Relaxed surfaces of AuTlS2 (Cmcm)

Miller indices refer to the conventional cell with roughly a = 4.2 Å, b = 15.0 Å, c = 7.0 Å. A slab's termination, or an adsorbate's site, needn't be the most stable one. Unless it was free, the lattice is the bulk crystal's, which may come from another functional.

A (110) slab (6 Au, 12 S and 6 Tl atoms), relaxed in r2SCAN:
24
Lattice="7.0193 0 0 0 7.5038 0 0 0 25.8288" pbc="T T F"
Tl 5.264 3.382 7.311
S 0.027 5.943 7.971
S 3.482 5.943 7.971
Au 5.264 7.386 8.516
Au 1.755 7.473 8.479
S 3.547 1.439 8.995
S 6.982 1.439 8.995
Tl 1.755 4.085 9.8
Tl 5.264 1.982 11.606
S 0.036 4.578 12.417
S 3.473 4.578 12.417
Au 5.264 6.038 12.909
Au 1.755 6.123 12.92
S 3.546 0.08 13.412
S 6.983 0.08 13.412
Tl 1.755 2.675 14.223
Tl 5.264 0.573 16.029
S 0.038 3.219 16.834
S 3.472 3.219 16.834
Au 5.264 4.688 17.35
Au 1.755 4.776 17.312
S 3.537 6.218 17.857
S 6.992 6.218 17.857
Tl 1.755 1.275 18.518
